Relaxed structures: P63/mmc InGaO3(0001) on Immm Sr2PdO3(101)

8 cells of InGaO3(0001) on 3 of Sr2PdO3(101), with [4-510] along [1-3-1]; the film is strained by +4.1% and −0.2% in the plane and −1.7% along its normal. The learned potential PET-MAD placed the film on the substrate, for up to three pairs of terminations. DFT then relaxed up to 6 Å on each side of the interface, with the rest of the substrate held and the rest of the film rigid, and the same atoms of each slab alone.

The interface (24 Ga, 24 In, 135 O, 21 Pd and 42 Sr atoms), relaxed in r2SCAN+rVV10:
246
Lattice="5.9887 6.6274 0 -5.9887 6.6274 0 0 0 56" pbc="T T F"
Sr 0.002 1.306 6.601
Sr -1.994 7.934 6.601
Sr 1.999 7.934 6.601
O 0.006 3.559 7.225
O -1.991 10.187 7.225
O 2.002 10.187 7.225
Pd -3.991 5.551 7.5
Pd 0.001 5.551 7.5
Pd 3.994 5.551 7.5
O -1.996 5.752 7.704
O 1.997 5.752 7.704
O 0 12.379 7.704
O -3.991 7.626 7.958
O 0.001 7.626 7.958
O 3.994 7.626 7.958
Sr -1.993 3.42 8.746
Sr 1.999 3.42 8.746
Sr 0.003 10.047 8.746
Sr 0 0.325 9.85
Sr -1.996 6.952 9.85
Sr 1.996 6.952 9.85
O 0.002 2.681 10.517
O -1.994 9.309 10.517
O 1.998 9.309 10.517
O -1.996 4.727 10.95
O 1.997 4.727 10.95
O 0 11.355 10.95
Pd -3.992 4.637 11.072
Pd 0.001 4.637 11.072
Pd 3.993 4.637 11.072
O -3.992 6.645 11.542
O 0 6.645 11.542
O 3.992 6.645 11.542
Sr -1.996 2.391 12.195
Sr 1.996 2.391 12.195
Sr 0 9.018 12.195
Sr -1.996 6.014 13.193
Sr 1.996 6.014 13.193
Sr 0 12.642 13.193
O 0 1.76 13.846
O -1.996 8.388 13.846
O 1.996 8.388 13.846
O -1.996 3.736 14.39
Pd 0 3.736 14.39
O 1.996 3.736 14.39
Pd -1.996 10.363 14.39
O 0 10.363 14.39
Pd 1.996 10.363 14.39
O -3.992 5.711 14.934
O 0 5.711 14.934
O 3.992 5.711 14.934
Sr -3.993 8.084 15.587
Sr 0 8.084 15.587
Sr 3.992 8.084 15.587
Sr -1.996 5.081 16.585
Sr 1.996 5.081 16.585
Sr 0 11.708 16.585
O 0 0.826 17.238
O -1.996 7.454 17.238
O 1.996 7.454 17.238
O -1.996 2.802 17.782
Pd 0 2.802 17.782
O 1.996 2.802 17.782
Pd -1.996 9.429 17.782
O 0 9.429 17.782
Pd 1.996 9.429 17.782
O -3.992 4.777 18.326
O 0 4.777 18.326
O 3.992 4.777 18.326
Sr -3.993 7.15 18.98
Sr 0 7.15 18.98
Sr 3.992 7.15 18.98
Sr -1.996 4.147 19.977
Sr 1.996 4.147 19.977
Sr 0 10.774 19.977
O -1.996 6.52 20.631
O 1.996 6.52 20.631
O 0 13.147 20.631
Pd 0 1.868 21.174
O -3.992 8.495 21.174
Pd -1.996 8.495 21.174
O 0 8.495 21.174
Pd 1.996 8.495 21.174
O 3.992 8.495 21.174
O 0 3.843 21.718
O -1.996 10.471 21.718
O 1.996 10.471 21.718
Sr -3.993 6.216 22.372
Sr 0 6.216 22.372
Sr 3.992 6.216 22.372
Sr -1.996 3.213 23.369
Sr 1.996 3.213 23.369
Sr 0 9.84 23.369
O -2.015 5.59 24.01
O 1.972 5.59 24.001
O -0.023 12.204 24.011
O -4.015 7.592 24.45
O 3.96 7.592 24.467
Pd -0.026 0.936 24.583
Pd -2.016 7.559 24.6
Pd 1.958 7.555 24.585
O -0.027 7.524 24.753
O -0.034 2.907 25.099
O -1.995 9.503 25.215
O 1.923 9.501 25.199
Sr -4.019 5.281 25.658
Sr 3.952 5.282 25.663
Sr -0.049 5.261 25.834
Sr 1.912 2.278 26.803
Sr 3.922 8.876 26.777
Sr -0.042 8.774 26.921
O -2.115 4.683 27.437
O 1.957 4.696 27.421
O -0.091 11.199 27.5
O -4.08 6.624 27.626
O 3.886 6.61 27.668
Pd 5.897 6.67 27.931
O -0.099 6.393 28.058
Pd -2.111 6.648 28.133
O -0.087 2.01 28.224
Pd 1.903 6.617 28.152
Sr 3.956 4.482 28.937
Sr -4.117 4.556 28.988
O -2.294 8.562 29.019
O 1.923 8.572 28.985
Sr -0.228 4.085 29.167
O 2.029 3.575 30.392
O -3.357 6.417 30.498
O -2.441 3.566 30.56
O 3.142 6.547 30.603
Ga -3.269 8.276 30.613
Ga 2.718 8.419 30.67
Ga 2.213 5.165 31.182
Ga -2.446 5.185 31.512
O -1.154 6.189 32.507
O -3.665 8.32 32.538
O 2.153 8.325 32.536
O -0.89 9.915 32.73
O -3.772 4.92 32.836
O 5.116 6.608 32.818
O -0.886 3.316 32.865
O 2.063 5.008 32.941
In 0.114 1.645 33.656
In 0.143 8.339 33.677
In 0.099 11.589 33.709
In 3.187 6.654 33.804
In -2.813 9.894 33.816
In -2.852 3.276 33.871
In 0.046 4.914 33.898
In -2.915 6.647 33.909
O 1.056 6.691 34.724
O 1.186 3.232 34.796
O 4.103 4.94 34.823
O -4.859 6.657 34.785
O -1.807 8.223 34.791
O 4.08 8.267 34.837
O 1.132 9.927 34.788
O -1.887 4.988 34.875
O 0.063 1.645 36.738
O -2.931 3.302 36.738
Ga 1.087 3.302 36.737
Ga -1.907 4.959 36.737
O 0.063 4.959 36.738
Ga 4.081 4.959 36.737
Ga -4.902 6.616 36.737
O -2.931 6.616 36.738
Ga 1.087 6.616 36.737
O 3.058 6.616 36.738
Ga -1.907 8.273 36.737
O 0.063 8.273 36.738
Ga 4.081 8.273 36.737
O -2.931 9.929 36.738
Ga 1.087 9.93 36.737
O 0.063 11.586 36.738
O 1.119 3.309 38.673
O -1.875 4.966 38.673
O 4.114 4.966 38.673
O -4.869 6.623 38.673
O 1.119 6.623 38.673
O -1.875 8.28 38.673
O 4.114 8.28 38.673
O 1.119 9.937 38.673
In 0.116 1.651 39.694
In -2.878 3.308 39.694
In 0.116 4.965 39.694
In -2.878 6.622 39.694
In 3.111 6.622 39.694
In 0.116 8.279 39.694
In -2.878 9.936 39.694
In 0.116 11.593 39.694
O -0.887 3.307 40.71
O -3.881 4.964 40.71
O 2.108 4.964 40.71
O -0.887 6.62 40.71
O 5.102 6.62 40.71
O -3.881 8.277 40.71
O 2.108 8.277 40.71
O -0.887 9.934 40.71
Ga -0.853 3.3 42.649
Ga -3.848 4.957 42.649
Ga 2.141 4.957 42.649
Ga -0.854 6.614 42.649
Ga 5.135 6.614 42.649
Ga -3.848 8.271 42.649
Ga 2.141 8.271 42.649
Ga -0.853 9.927 42.649
O 0.17 1.642 42.65
O -2.824 3.299 42.65
O 0.17 4.956 42.65
O -2.824 6.613 42.65
O 3.164 6.613 42.65
O 0.17 8.27 42.65
O -2.824 9.926 42.65
O 0.17 11.583 42.65
O -0.86 3.3 44.549
O -0.86 6.614 44.549
O 5.128 6.614 44.549
O -0.86 9.927 44.549
O -3.91 4.955 44.626
O 2.078 4.955 44.626
O -3.91 8.269 44.626
O 2.078 8.269 44.626
In 0.081 1.643 45.535
In 0.081 4.956 45.535
In 0.081 8.27 45.535
In 0.081 11.584 45.535
In -2.814 3.3 45.656
In -2.814 6.614 45.656
In 3.174 6.614 45.656
In -2.814 9.927 45.656
O -1.834 4.957 46.587
O 4.155 4.957 46.587
O -1.834 8.271 46.587
O 4.155 8.271 46.587
O 1.055 3.3 46.712
O -4.934 6.614 46.712
O 1.055 6.614 46.712
O 1.055 9.928 46.712
Ga 0.701 3.301 48.496
Ga -5.288 6.614 48.496
Ga 0.701 6.614 48.496
Ga 0.701 9.928 48.496
O 0.621 1.644 49.204
O 0.621 4.957 49.204
O 0.621 8.271 49.204
O 0.621 11.585 49.204

The strained slab of P63/mmc InGaO3(0001) alone (24 Ga, 24 In and 72 O atoms), relaxed in r2SCAN+rVV10:
120
Lattice="5.9887 6.6274 0 -5.9887 6.6274 0 0 0 33.6" pbc="T T F"
O 2.386 3.238 7.313
O -3.601 6.552 7.313
O 2.387 6.552 7.313
O 2.387 9.865 7.313
Ga -3.667 4.895 8.014
Ga 2.321 4.895 8.014
Ga -3.667 8.209 8.014
Ga 2.321 8.209 8.014
O -4.023 4.896 9.792
O 1.966 4.896 9.793
O -4.023 8.209 9.793
O 1.966 8.209 9.793
O -1.135 3.239 9.904
O -1.135 6.553 9.904
O 4.853 6.553 9.904
O -1.136 9.867 9.904
In -0.151 1.582 10.841
In -0.151 4.896 10.841
In -0.151 8.21 10.841
In -0.151 11.523 10.841
In -3.046 6.553 10.969
In 2.943 6.553 10.969
In -3.046 9.866 10.969
In 2.942 9.866 10.969
O 0.944 3.239 11.873
O -5.045 6.553 11.873
O 0.944 6.553 11.873
O 0.944 9.866 11.873
O -2.101 4.896 11.951
O 3.888 4.896 11.951
O -2.101 8.21 11.951
O 3.888 8.21 11.951
O -0.139 1.583 13.848
Ga 0.885 3.24 13.847
O 2.856 3.239 13.848
Ga -2.109 4.896 13.847
O -0.139 4.896 13.848
Ga 3.879 4.896 13.847
Ga -5.104 6.553 13.847
O -3.133 6.553 13.848
Ga 0.885 6.553 13.847
O 2.856 6.553 13.848
Ga -2.109 8.21 13.847
O -0.139 8.21 13.848
Ga 3.879 8.21 13.847
Ga 0.885 9.867 13.847
O 2.856 9.867 13.848
O -0.139 11.524 13.848
O 0.917 3.247 15.782
O -2.077 4.904 15.782
O 3.912 4.904 15.782
O -5.071 6.56 15.782
O 0.917 6.56 15.782
O -2.077 8.217 15.782
O 3.912 8.217 15.782
O 0.917 9.874 15.782
In -0.086 1.589 16.803
In 2.909 3.246 16.803
In -0.086 4.902 16.803
In -3.08 6.559 16.803
In 2.909 6.559 16.803
In -0.086 8.216 16.803
In 2.909 9.873 16.803
In -0.086 11.53 16.803
O -1.089 3.244 17.82
O -4.083 4.901 17.82
O 1.906 4.901 17.82
O -1.089 6.558 17.82
O 4.9 6.558 17.82
O -4.083 8.215 17.82
O 1.906 8.215 17.82
O -1.089 9.871 17.82
O -0.032 1.579 19.76
Ga -1.055 3.237 19.759
Ga -4.05 4.894 19.759
O -0.032 4.893 19.76
Ga 1.939 4.894 19.759
O -3.026 6.55 19.76
Ga -1.055 6.551 19.759
O 2.963 6.55 19.76
Ga 4.933 6.551 19.759
Ga -4.05 8.208 19.759
O -0.032 8.207 19.76
Ga 1.939 8.208 19.759
O -3.026 9.864 19.76
Ga -1.055 9.865 19.759
O 2.963 9.864 19.76
O -0.032 11.521 19.76
O -1.062 3.237 21.659
O -4.112 4.892 21.736
O 1.877 4.892 21.736
O -1.062 6.551 21.659
O 4.927 6.551 21.659
O -4.112 8.206 21.736
O 1.877 8.206 21.736
O -1.062 9.864 21.659
In -0.121 1.58 22.644
In -0.121 4.894 22.644
In -0.121 8.207 22.644
In -0.121 11.521 22.644
In -3.016 6.551 22.765
In 2.973 6.551 22.765
In -3.016 9.865 22.765
In 2.973 9.865 22.765
O -2.036 4.895 23.697
O 3.953 4.895 23.697
O -2.036 8.208 23.697
O 3.953 8.208 23.697
O 0.853 3.237 23.822
O -5.136 6.551 23.822
O 0.853 6.551 23.822
O 0.853 9.865 23.822
Ga 0.499 3.238 25.606
Ga -5.49 6.552 25.606
Ga 0.499 6.552 25.606
Ga 0.499 9.865 25.606
O 0.419 1.581 26.313
O 0.419 4.895 26.313
O 0.419 8.208 26.313
O 0.419 11.522 26.313
